Relaxed structures from a DFT study of these cases:
- F in place of one Ni atom 1.4 Å below the Al-terminated NiAl(100) surface
- F in place of one Ni atom 4.3 Å below the Al-terminated NiAl(100) surface

They can include metastable forms, forms that only their symmetry keeps from distorting, and reference structures, such as a clean host or a free molecule. Many lattices were held, and may come from another functional. Learned potentials proposed many of the starting structures, and made any amorphous part.

A slab (40 Al, 1 F and 31 Ni atoms), relaxed in rev-vdW-DF2 with the first 24 atoms held:
72
Lattice="8.1419 0 0 0 8.1419 0 0 0 25" pbc="T T F"
Al 2.035 0 5.5
Al 6.106 0 5.5
Al 0 2.035 5.5
Al 4.071 2.035 5.5
Al 2.035 4.071 5.5
Al 6.106 4.071 5.5
Al 0 6.106 5.5
Al 4.071 6.106 5.5
Ni 0 0 6.939
Ni 4.071 0 6.939
Ni 2.035 2.035 6.939
Ni 6.106 2.035 6.939
Ni 0 4.071 6.939
Ni 4.071 4.071 6.939
Ni 2.035 6.106 6.939
Ni 6.106 6.106 6.939
Al 2.035 0 8.379
Al 6.106 0 8.379
Al 0 2.035 8.379
Al 4.071 2.035 8.379
Al 2.035 4.071 8.379
Al 6.106 4.071 8.379
Al 0 6.106 8.379
Al 4.071 6.106 8.379
Ni 2.042 2.029 9.843
Ni 6.098 2.03 9.839
Ni 0.005 4.066 9.814
Ni 4.078 4.074 9.829
Ni 2.041 6.115 9.839
Ni 6.1 6.113 9.833
Ni 8.138 8.134 9.829
Ni 4.064 0.007 9.855
Al 8.137 2.017 11.24
Al 2.054 4.076 11.24
Al 6.112 4.071 11.248
Al 0 6.1 11.248
Al 6.094 0.002 11.273
Al 4.073 2.041 11.278
Al 4.068 6.119 11.273
Al 2.03 8.139 11.279
Ni 0.034 4.037 12.571
Ni 4.064 0.006 12.706
Ni 2.007 2.064 12.702
Ni 6.131 2.061 12.727
Ni 4.08 4.097 12.653
Ni 2.01 6.082 12.727
Ni 6.131 6.082 12.691
Ni 8.116 8.132 12.653
Al 1.983 0.014 14.134
Al 8.129 1.981 14.141
Al 4.056 2.088 14.135
Al 2.091 4.083 14.141
Al 6.049 4.076 14.139
Al 8.136 6.162 14.141
Al 4.1 6.113 14.172
Al 6.099 8.113 14.172
F 7.66 4.549 15.16
Ni 3.999 0.071 15.548
Ni 2.023 2.046 15.596
Ni 6.032 2.021 15.621
Ni 2.05 6.181 15.619
Ni 4.134 4.17 15.803
Ni 8.042 8.082 15.801
Ni 5.903 6.313 15.946
Al 8.121 2.143 16.924
Al 1.927 4.092 16.922
Al 2.001 0.068 17.044
Al 4.002 2.071 17.043
Al 6.175 4.078 17.049
Al 8.139 6.046 17.053
Al 5.979 0.157 17.155
Al 3.914 6.232 17.154

A slab (40 Al, 1 F and 31 Ni atoms), relaxed in rev-vdW-DF2 with the first 24 atoms held:
72
Lattice="8.1419 0 0 0 8.1419 0 0 0 25" pbc="T T F"
Al 2.035 0 5.5
Al 6.106 0 5.5
Al 0 2.035 5.5
Al 4.071 2.035 5.5
Al 2.035 4.071 5.5
Al 6.106 4.071 5.5
Al 0 6.106 5.5
Al 4.071 6.106 5.5
Ni 0 0 6.939
Ni 4.071 0 6.939
Ni 2.035 2.035 6.939
Ni 6.106 2.035 6.939
Ni 0 4.071 6.939
Ni 4.071 4.071 6.939
Ni 2.035 6.106 6.939
Ni 6.106 6.106 6.939
Al 2.035 0 8.379
Al 6.106 0 8.379
Al 0 2.035 8.379
Al 4.071 2.035 8.379
Al 2.035 4.071 8.379
Al 6.106 4.071 8.379
Al 0 6.106 8.379
Al 4.071 6.106 8.379
Ni 8.138 0.002 9.829
Ni 2.042 2.029 9.84
Ni 6.101 2.03 9.835
Ni 0.002 4.072 9.817
Ni 4.077 4.07 9.826
Ni 2.042 6.112 9.841
Ni 6.101 6.112 9.837
Ni 4.068 8.141 9.857
Al -0.001 2.035 11.244
Al 2.046 4.069 11.236
Al 6.11 4.071 11.245
Al 8.14 6.112 11.243
Al 2.033 0.001 11.273
Al 6.097 0.001 11.273
Al 4.075 2.031 11.276
Al 4.076 6.107 11.275
Ni 8.128 0.004 12.642
Ni 0.025 4.076 12.6
Ni 4.065 4.065 12.647
Ni 2.013 2.066 12.711
Ni 6.141 2.07 12.719
Ni 2.015 6.074 12.702
Ni 6.139 6.075 12.721
Ni 4.063 8.141 12.699
Al 6.095 0.004 14.136
Al 8.134 1.985 14.148
Al 2.08 4.068 14.149
Al 6.048 4.074 14.118
Al 4.073 6.066 14.144
Al 8.136 6.164 14.137
Al 1.981 8.138 14.116
Al 4.084 2.064 14.154
F 7.58 3.962 15.306
Ni 3.988 8.125 15.519
Ni 2.034 1.99 15.598
Ni 2.029 6.13 15.592
Ni 6.008 6.23 15.706
Ni 8.028 0.008 15.761
Ni 5.981 1.852 15.776
Ni 4.212 4.05 15.827
Al 1.954 4.063 16.906
Al 0.03 2.037 17.048
Al 6.334 4.058 16.971
Al 0.02 6.074 17.003
Al 2.018 8.123 17.028
Al 3.98 1.975 17.076
Al 3.997 6.131 17.055
Al 5.959 8.1 17.171

A slab (40 Al, 1 F and 31 Ni atoms), relaxed in rev-vdW-DF2 with the first 24 atoms held:
72
Lattice="8.1419 0 0 0 8.1419 0 0 0 25" pbc="T T F"
Al 2.035 0 5.5
Al 6.106 0 5.5
Al 0 2.035 5.5
Al 4.071 2.035 5.5
Al 2.035 4.071 5.5
Al 6.106 4.071 5.5
Al 0 6.106 5.5
Al 4.071 6.106 5.5
Ni 0 0 6.939
Ni 4.071 0 6.939
Ni 2.035 2.035 6.939
Ni 6.106 2.035 6.939
Ni 0 4.071 6.939
Ni 4.071 4.071 6.939
Ni 2.035 6.106 6.939
Ni 6.106 6.106 6.939
Al 2.035 0 8.379
Al 6.106 0 8.379
Al 0 2.035 8.379
Al 4.071 2.035 8.379
Al 2.035 4.071 8.379
Al 6.106 4.071 8.379
Al 0 6.106 8.379
Al 4.071 6.106 8.379
Ni 0 -0.001 9.823
Ni 2.034 2.034 9.842
Ni 6.108 2.034 9.842
Ni 0 4.074 9.836
Ni 4.071 4.073 9.829
Ni 2.035 6.109 9.83
Ni 6.107 6.109 9.83
Ni 4.071 8.139 9.85
Al 0 2.031 11.256
Al 4.071 2.038 11.263
Al 2.038 4.076 11.252
Al 6.103 4.077 11.252
Al 0 6.115 11.256
Al 4.071 6.103 11.266
Al 2.03 8.138 11.266
Al 6.112 8.138 11.266
Ni 2.017 2.049 12.677
Ni 6.125 2.05 12.677
Ni 0 4.087 12.674
Ni 4.071 4.082 12.674
Ni 2.012 6.094 12.699
Ni 6.13 6.095 12.699
Ni 0 8.131 12.694
Ni 4.071 8.129 12.665
Al -0.001 2.055 14.138
Al 4.07 2.05 14.096
Al 2.027 4.084 14.129
Al 6.114 4.085 14.13
Al 4.071 6.097 14.136
Al 2.018 8.128 14.12
Al 6.124 8.129 14.12
Al 0 6.083 14.206
Ni 4.072 0.018 15.523
Ni 2.055 2.024 15.557
Ni 6.085 2.027 15.557
Ni 4.07 4.065 15.676
Ni 2.011 6.138 15.72
Ni 6.133 6.14 15.72
Ni 0.001 8.136 15.732
Al 8.141 2.148 16.894
Al 1.913 4.045 16.856
Al 6.227 4.047 16.856
Al 2.086 0.06 16.973
Al 6.059 0.062 16.972
Al 4.07 2.031 16.977
Al 4.072 6.128 16.965
Al 0.001 6.086 17.134
F 0 6.253 18.832

A slab (40 Al, 1 F and 31 Ni atoms), relaxed in rev-vdW-DF2 with the first 24 atoms held:
72
Lattice="8.1419 0 0 0 8.1419 0 0 0 25" pbc="T T F"
Al 2.035 0 5.5
Al 6.106 0 5.5
Al 0 2.035 5.5
Al 4.071 2.035 5.5
Al 2.035 4.071 5.5
Al 6.106 4.071 5.5
Al 0 6.106 5.5
Al 4.071 6.106 5.5
Ni 0 0 6.939
Ni 4.071 0 6.939
Ni 2.035 2.035 6.939
Ni 6.106 2.035 6.939
Ni 0 4.071 6.939
Ni 4.071 4.071 6.939
Ni 2.035 6.106 6.939
Ni 6.106 6.106 6.939
Al 2.035 0 8.379
Al 6.106 0 8.379
Al 0 2.035 8.379
Al 4.071 2.035 8.379
Al 2.035 4.071 8.379
Al 6.106 4.071 8.379
Al 0 6.106 8.379
Al 4.071 6.106 8.379
Ni 0.004 0.004 9.83
Ni 4.057 0.007 9.836
Ni 0.007 4.057 9.836
Ni 4.068 4.068 9.815
Ni 2.02 2.02 9.853
Ni 6.129 2.021 9.85
Ni 2.021 6.129 9.851
Ni 6.119 6.118 9.85
Al 4.072 2.035 11.245
Al 2.035 4.072 11.245
Al 6.105 4.06 11.225
Al 4.06 6.106 11.226
Al 2.008 0.009 11.309
Al 6.121 0.003 11.252
Al 0.009 2.008 11.308
Al 0.003 6.121 11.253
Ni 6.015 6.015 12.65
Ni 2.078 2.078 12.711
Ni 6.077 2.097 12.688
Ni 4.06 4.06 12.674
Ni 8.139 4.114 12.663
Ni 2.097 6.078 12.688
Ni 4.114 8.14 12.663
F 7.923 7.924 13.476
Al 6.116 0.022 14.108
Al 6.102 4.072 14.144
Al 0.023 6.116 14.109
Al 4.072 6.103 14.144
Al 2.126 0.06 14.179
Al 4.103 2.047 14.16
Al 0.06 2.124 14.178
Al 2.046 4.104 14.159
Ni 6.107 6.106 15.54
Ni 6.215 2.006 15.573
Ni 8.124 4.185 15.625
Ni 2.007 6.214 15.575
Ni 4.188 8.126 15.626
Ni 2.078 2.078 15.656
Ni 4.057 4.059 15.654
Ni 0.215 0.21 16.091
Al 4.163 2.05 16.998
Al 6.091 4.096 17.005
Al 2.049 4.162 16.997
Al 4.097 6.092 17.005
Al 8.135 6.174 16.957
Al 6.177 8.135 16.956
Al 2.279 0.042 17.115
Al 0.041 2.277 17.113

A slab (40 Al, 1 F and 31 Ni atoms), relaxed in rev-vdW-DF2 with the first 24 atoms held:
72
Lattice="8.1419 0 0 0 8.1419 0 0 0 25" pbc="T T F"
Al 2.035 0 5.5
Al 6.106 0 5.5
Al 0 2.035 5.5
Al 4.071 2.035 5.5
Al 2.035 4.071 5.5
Al 6.106 4.071 5.5
Al 0 6.106 5.5
Al 4.071 6.106 5.5
Ni 0 0 6.939
Ni 4.071 0 6.939
Ni 2.035 2.035 6.939
Ni 6.106 2.035 6.939
Ni 0 4.071 6.939
Ni 4.071 4.071 6.939
Ni 2.035 6.106 6.939
Ni 6.106 6.106 6.939
Al 2.035 0 8.379
Al 6.106 0 8.379
Al 0 2.035 8.379
Al 4.071 2.035 8.379
Al 2.035 4.071 8.379
Al 6.106 4.071 8.379
Al 0 6.106 8.379
Al 4.071 6.106 8.379
Ni 0.022 0.022 9.712
Ni 4.059 4.059 9.821
Ni 8.131 4.077 9.835
Ni 4.077 8.131 9.835
Ni 2.009 2.009 9.86
Ni 6.136 1.997 9.878
Ni 1.997 6.136 9.878
Ni 6.135 6.135 9.882
Al 6.106 0 11.292
Al 4.056 2.019 11.259
Al 8.138 2.048 11.287
Al 2.019 4.056 11.259
Al 6.085 4.061 11.253
Al 0 6.106 11.292
Al 4.06 6.085 11.253
Al 2.048 8.138 11.287
F 7.738 7.739 12.363
Ni 2.037 2.037 12.709
Ni 6.03 2.083 12.72
Ni 4.024 4.024 12.702
Ni 8.111 4.095 12.697
Ni 2.082 6.03 12.719
Ni 4.095 8.111 12.697
Ni 5.943 5.943 12.775
Al 8.111 1.998 14.133
Al 1.998 8.111 14.133
Al 4.036 2.017 14.186
Al 2.017 4.036 14.186
Al 6.079 4.02 14.206
Al 8.139 6.038 14.193
Al 4.02 6.079 14.206
Al 6.038 8.139 14.193
Ni 1.979 1.979 15.623
Ni 6.107 6.107 15.571
Ni 6.098 1.991 15.667
Ni 8.139 4 15.696
Ni 4.067 4.067 15.729
Ni 1.991 6.098 15.667
Ni 4 8.139 15.696
Ni 8.09 8.09 15.672
Al 4.035 2.02 17.031
Al 8.115 1.988 17.036
Al 2.02 4.035 17.031
Al 6.098 4.066 17.041
Al 4.066 6.098 17.041
Al 8.095 6.05 17.042
Al 1.988 8.115 17.036
Al 6.05 8.095 17.042
